Relaxed point defects in Ti6SiN4 (Cmcm)

Each is one defect in a periodic cell, named by the atoms that it adds and removes. Nearby atoms may have rearranged, and its site needn't be the most stable one. Unless it was free, the lattice is the bulk crystal's, which may come from another functional.

One interstitial He atom (HeN16Si4Ti24), relaxed in r2SCAN with the lattice free:
45
Lattice="-1.5461 5.0649 15.7059 0.0014 -10.1293 -15.7059 9.2739 -10.1308 -31.4117" pbc="T T T"
Ti 7.73 -18.003 -40.56
N 7.722 -16.105 -37.364
N 7.731 -11.529 -30.806
Ti 6.187 -12.935 -30.133
N 4.639 -14.29 -29.507
Ti 7.731 -10.541 -29.061
Ti 4.64 -13.764 -27.495
Si 6.185 -11.819 -27.493
Ti 7.73 -10.539 -25.929
Ti 3.096 -12.935 -24.855
N 4.64 -11.528 -24.182
Ti 6.191 -10.136 -23.581
N 7.733 -8.727 -22.966
N 3.105 -11.036 -21.66
Ti 4.646 -9.655 -21.274
He 4.656 -10.722 -19.641
Si 6.196 -8.416 -19.641
Ti 7.826 -6.561 -19.641
Ti 4.646 -9.655 -18.007
N 7.72 -5.976 -17.623
Ti 6.19 -7.317 -16.977
N 4.637 -8.717 -16.292
Ti 4.635 -5.067 -15.703
N 3.095 -6.467 -15.099
Ti 1.547 -7.873 -14.427
N 0.004 -9.223 -13.802
Ti 3.093 -5.474 -13.352
Ti 0.003 -8.699 -11.786
Si 1.548 -6.754 -11.789
Ti 3.094 -5.476 -10.22
N 4.64 -4.159 -9.774
N 0.004 -6.467 -8.476
Ti 1.544 -5.067 -7.873
N 3.091 -3.653 -7.283
Ti 4.644 -2.252 -6.599
Ti -0.001 -4.651 -5.52
Si 1.541 -3.432 -3.935
Ti 3.001 -1.492 -3.935
Ti -0.001 -4.651 -2.35
N 3.103 -0.907 -1.916
Ti 1.545 -2.25 -1.291
N 0.006 -3.661 -0.61
Ti 0.008 -0.005 0.005
N 0 0.905 5.931
Ti -0.001 2.815 9.127
